Relaxed point defects in CuGaOS (P21/c)

Each is one defect in a periodic cell, named by the atoms that it adds and removes. Nearby atoms may have rearranged, and its site needn't be the most stable one. Unless it was free, the lattice is the bulk crystal's, which may come from another functional.

Ga in place of one O atom (Cu16Ga17O15S16, charge -1), relaxed in r2SCAN:
64
Lattice="0 10.508 0 8.5968 5.254 -5.4468 -0.1543 0 -11.7668" pbc="T T T"
Cu 8.29 14.381 -17.052
S 7.204 10.535 -15.67
S 7.22 5.298 -15.646
Cu 8.365 14.465 -14.109
O 4.385 4.309 -13.775
O 4.386 9.508 -13.798
Ga 3.17 5.763 -13.597
Ga 3.158 10.959 -13.511
S 7.205 7.768 -12.911
S 7.085 13.056 -12.767
Ga 5.109 8.32 -12.564
Ga 4.9 3.076 -12.494
O 3.851 6.905 -12.33
O 3.706 12.179 -12.274
Cu 0.065 1.199 -11.798
Cu 0 6.535 -11.689
Cu 8.423 9.026 -11.453
Cu 8.44 11.714 -11.291
Cu 8.208 14.345 -11.211
O 4.517 8.823 -10.851
O 4.331 3.628 -10.773
Ga 3.253 7.447 -10.603
S 1.159 2.558 -10.358
S 1.127 7.906 -10.206
Ga 3.427 12.416 -10.235
Ga 5.051 10.358 -9.896
S 7.228 5.413 -9.841
S 7.443 10.192 -9.745
Ga 6.499 12.586 -9.658
Ga 5.117 4.774 -9.549
O 3.902 6.24 -9.368
Cu -0.06 3.82 -8.852
Cu 0.309 1.184 -8.76
Cu -0.035 6.529 -8.756
Cu 8.329 14.406 -8.438
O 4.452 9.862 -8.091
Ga 3.169 11.372 -7.89
O 4.544 4.372 -7.778
Ga 3.271 5.783 -7.648
S 1.166 5.199 -7.331
S 1.236 10.292 -7.208
S 7.129 7.821 -6.843
Ga 5.036 8.639 -6.836
S 7.329 13.086 -6.802
Ga 5.166 13.602 -6.592
O 3.852 7.132 -6.536
O 3.954 12.174 -6.344
Cu 0.027 1.254 -5.996
Cu 8.287 8.953 -5.261
O 4.48 9.049 -5.023
O 4.51 3.683 -4.903
Ga 3.337 7.554 -4.768
Ga 3.289 2.215 -4.673
S 1.143 2.584 -4.383
S 1.171 7.828 -4.399
Ga 5.239 4.86 -3.688
Ga 5.205 10.133 -3.705
O 4.021 6.337 -3.52
O 4.015 11.587 -3.402
Cu 0.108 6.425 -2.873
Cu -0.007 1.253 -2.803
Cu 0.024 3.791 -2.644
S 1.209 10.312 -1.502
S 1.276 5.163 -1.331

Ga in place of one O atom (Cu16Ga17O15S16, charge -3), relaxed in r2SCAN:
64
Lattice="0 10.508 0 8.5968 5.254 -5.4468 -0.1543 0 -11.7668" pbc="T T T"
Cu 8.27 14.359 -17.08
S 7.176 5.249 -15.678
S 7.17 10.654 -15.728
Cu 8.31 9.173 -14.342
Cu 8.315 14.424 -14.146
O 4.45 4.074 -14.04
O 4.44 9.584 -13.693
Ga 3.138 10.973 -13.443
Ga 3.41 5.47 -13.292
S 7.218 7.742 -12.919
S 7.192 12.971 -12.737
Ga 5.059 13.565 -12.622
Ga 5.15 8.363 -12.504
O 3.876 6.98 -12.316
O 3.721 12.276 -12.305
Cu 0.224 6.595 -11.779
O 4.121 4.268 -11.47
Cu 8.405 8.995 -11.454
Cu 8.292 14.354 -11.286
O 4.582 8.878 -10.772
Ga 3.065 2.621 -10.671
S 0.844 2.651 -10.512
Ga 3.345 7.445 -10.542
S 1.206 7.948 -10.216
S 7.172 5.286 -9.91
S 7.526 10.231 -9.8
Ga 5.023 4.538 -9.618
Ga 5.258 10.248 -9.64
O 3.903 6.158 -9.365
Ga 4.778 12.531 -9.193
Cu 0.33 1.22 -8.865
Cu 0.101 6.512 -8.798
Cu 8.171 14.375 -8.427
O 4.457 9.573 -7.974
Ga 3.354 11.205 -7.694
O 4.757 4.561 -7.633
Ga 3.367 5.756 -7.587
S 1.236 5.14 -7.378
S 1.234 10.374 -7.334
S 7.146 7.76 -6.944
S 7.39 13.026 -6.801
Ga 5.113 13.351 -6.847
Ga 5.066 8.48 -6.639
O 3.82 7.073 -6.375
Cu 0.057 1.223 -5.957
O 4.115 11.766 -6.038
Cu 0.079 6.428 -5.833
Cu 8.527 6.425 -5.592
Cu 8.161 9.229 -5.532
O 4.475 3.61 -5.105
O 4.551 8.914 -4.833
Ga 3.354 2.167 -4.629
Ga 3.315 7.472 -4.583
S 1.2 2.559 -4.413
S 1.168 7.892 -4.379
Ga 5.165 4.811 -3.901
Ga 5.205 10.173 -3.648
O 4.022 6.238 -3.411
O 4.044 11.616 -3.28
Cu 0.025 1.168 -2.981
Cu 0.043 6.466 -2.899
Cu 0.022 3.782 -2.73
S 1.2 10.336 -1.517
S 1.36 5.156 -1.429

Ga in place of one S atom (Cu16Ga17O16S15, charge +1), loosely relaxed in r2SCAN:
64
Lattice="0 10.508 0 8.5968 5.254 -5.4468 -0.1543 0 -11.7668" pbc="T T T"
S 7.181 5.147 -15.762
S 7.05 10.812 -15.729
Cu 8.143 9.22 -14.484
Cu 8.191 6.666 -14.411
O 4.469 4.24 -13.764
O 4.317 9.509 -13.782
Ga 3.227 5.659 -13.47
Ga 3.234 11.054 -13.44
S 7.197 7.966 -12.793
S 7.394 13.165 -12.785
Ga 5.055 8.366 -12.542
Ga 5.271 13.614 -12.533
O 3.907 6.876 -12.261
O 4.132 12.13 -12.249
Cu 0.079 6.545 -11.884
Cu 8.418 9.209 -11.288
Cu 8.439 14.518 -11.293
O 4.679 3.708 -10.842
O 4.48 8.916 -10.823
Ga 3.437 2.271 -10.57
Ga 3.305 7.446 -10.546
Ga 1.112 2.723 -10.34
S 1.156 7.843 -10.324
S 7.399 5.423 -9.807
S 7.35 10.584 -9.841
Ga 5.285 4.869 -9.553
Ga 5.228 10.069 -9.578
O 4.018 6.285 -9.304
O 4.159 11.602 -9.307
Cu 0.093 6.523 -8.783
Cu -0.064 9.18 -8.846
Cu 8.493 9.224 -8.398
Cu 8.437 14.518 -8.312
O 4.58 4.253 -7.89
O 4.439 9.488 -7.926
Ga 3.312 5.656 -7.652
Ga 3.326 11.029 -7.719
S 1.139 10.723 -7.608
S 1.191 5.046 -7.469
S 7.351 13.076 -6.954
S 7.253 7.968 -6.924
Ga 5.099 8.337 -6.649
Ga 5.221 13.554 -6.643
O 3.933 6.855 -6.379
O 4.008 12.105 -6.377
Cu 0.097 1.348 -5.974
Cu 0.17 6.546 -5.973
Cu 8.519 14.333 -5.469
Cu 8.303 6.664 -5.382
Cu 8.163 9.193 -5.213
O 4.521 3.647 -4.973
O 4.501 8.884 -4.934
Ga 3.309 2.202 -4.714
Ga 3.299 7.429 -4.671
S 1.192 2.652 -4.428
S 1.183 7.928 -4.394
Ga 5.172 4.811 -3.71
Ga 5.128 10.1 -3.695
O 3.988 6.256 -3.418
O 3.937 11.55 -3.424
Cu 0.196 1.298 -2.852
Cu 0.193 6.515 -2.876
S 1.284 5.02 -1.381
S 1.248 10.683 -1.21

Ga in place of one S atom (Cu16Ga17O16S15, charge -1), loosely relaxed in r2SCAN:
64
Lattice="0 10.508 0 8.5968 5.254 -5.4468 -0.1543 0 -11.7668" pbc="T T T"
Cu 7.84 8.668 -16.524
S 7.088 5.333 -15.992
S 7.003 10.718 -15.707
Cu 8.228 6.928 -14.791
Cu 8.364 14.801 -14.447
Cu 8.205 9.312 -14.178
O 4.311 9.399 -13.854
O 4.452 4.17 -13.769
Ga 3.181 5.585 -13.537
Ga 3.252 10.952 -13.51
S 7.457 13.295 -12.886
S 7.173 7.717 -12.823
Ga 5.06 8.278 -12.593
Ga 5.308 13.531 -12.564
O 4.235 11.996 -12.352
O 3.869 6.811 -12.324
Cu 0.121 6.484 -11.664
Cu 8.205 9.083 -11.352
Cu 1.028 1.74 -11.349
Cu 8.454 14.572 -11.273
O 4.752 3.536 -10.855
O 4.455 8.844 -10.888
Ga 3.297 2.172 -10.724
Ga 3.271 7.355 -10.602
S 1.169 7.951 -10.269
Ga 1.562 3.928 -10.219
S 7.272 10.568 -9.924
S 7.382 5.345 -9.715
Ga 5.251 4.76 -9.587
Ga 5.142 10.043 -9.648
O 4.035 11.546 -9.385
O 4.07 6.264 -9.334
Cu 0.094 6.546 -8.834
Cu 8.165 9.326 -8.26
Cu 8.424 14.628 -8.064
O 4.395 9.438 -7.987
O 4.544 4.195 -7.899
Ga 3.259 10.968 -7.768
Ga 3.255 5.596 -7.739
S 1.096 10.723 -7.55
S 1.114 5.229 -7.235
S 7.338 12.984 -6.899
S 7.251 7.924 -6.789
Ga 5.086 8.267 -6.733
Ga 5.203 13.495 -6.653
O 3.882 6.81 -6.461
O 3.962 12.061 -6.438
Cu 0.222 1.34 -5.815
Cu 0.147 6.771 -5.84
Cu 8.477 14.366 -5.472
O 4.518 3.536 -4.966
O 4.466 8.802 -5.008
Ga 3.238 2.13 -4.772
Ga 3.274 7.338 -4.735
S 1.179 2.775 -4.357
S 1.234 8.042 -4.274
Ga 5.095 10.017 -3.777
Ga 5.206 4.714 -3.717
O 3.944 6.137 -3.492
O 3.851 11.422 -3.527
Cu 0.18 6.521 -2.935
Cu 0.129 1.47 -2.776
S 1.223 5.077 -1.403
S 1.274 10.697 -1.243

Ga in place of one Cu atom (Cu15Ga17O16S16, charge +2), loosely relaxed in r2SCAN:
64
Lattice="0 10.508 0 8.5968 5.254 -5.4468 -0.1543 0 -11.7668" pbc="T T T"
S 7.175 5.315 -15.837
S 7.153 10.673 -15.749
Cu 8.252 14.388 -14.358
Ga 8.424 6.527 -14.283
Cu 8.309 9.365 -14.312
O 4.39 4.234 -13.764
O 4.426 9.473 -13.775
Ga 3.154 5.674 -13.505
Ga 3.213 10.926 -13.507
S 7.291 7.913 -12.773
S 7.212 13.111 -12.791
Ga 5.059 8.267 -12.551
Ga 5.073 13.571 -12.511
O 3.893 6.818 -12.251
O 3.87 12.114 -12.25
Cu 0.058 6.596 -11.87
Cu 8.487 9.212 -11.218
Cu 8.209 14.425 -11.228
O 4.4 3.634 -10.816
O 4.495 8.843 -10.838
Ga 3.259 2.151 -10.551
Ga 3.26 7.421 -10.551
S 1.069 2.62 -10.267
S 1.128 7.906 -10.313
S 7.248 10.604 -9.906
S 7.218 5.38 -9.837
Ga 5.115 4.799 -9.562
Ga 5.155 10.022 -9.574
O 3.919 6.256 -9.29
O 3.918 11.473 -9.325
Cu 0.036 6.603 -8.789
Cu 8.343 9.241 -8.424
Cu 8.349 14.492 -8.407
O 4.458 4.197 -7.884
O 4.441 9.449 -7.892
Ga 3.28 5.665 -7.603
Ga 3.303 10.934 -7.629
S 1.102 10.485 -7.382
S 1.149 5.188 -7.35
S 7.28 7.843 -6.957
S 7.321 13.106 -6.92
Ga 5.151 8.287 -6.628
Ga 5.188 13.549 -6.642
O 3.962 12.099 -6.372
O 3.961 6.831 -6.345
Cu 0.157 6.658 -5.933
Cu 0.113 1.337 -5.811
Cu 8.52 14.414 -5.46
Cu 8.212 9.24 -5.443
O 4.561 3.624 -4.938
O 4.509 8.894 -4.948
Ga 3.34 2.179 -4.668
Ga 3.293 7.449 -4.671
S 1.224 2.678 -4.363
S 1.178 7.972 -4.4
Ga 5.159 4.815 -3.676
Ga 5.213 10.065 -3.708
O 4.01 6.291 -3.408
O 4.015 11.513 -3.419
Cu 0.078 6.549 -2.958
Cu 0.102 1.304 -2.939
S 1.206 5.118 -1.484
S 1.245 10.428 -1.501
Cu 0.234 1.453 -0.189
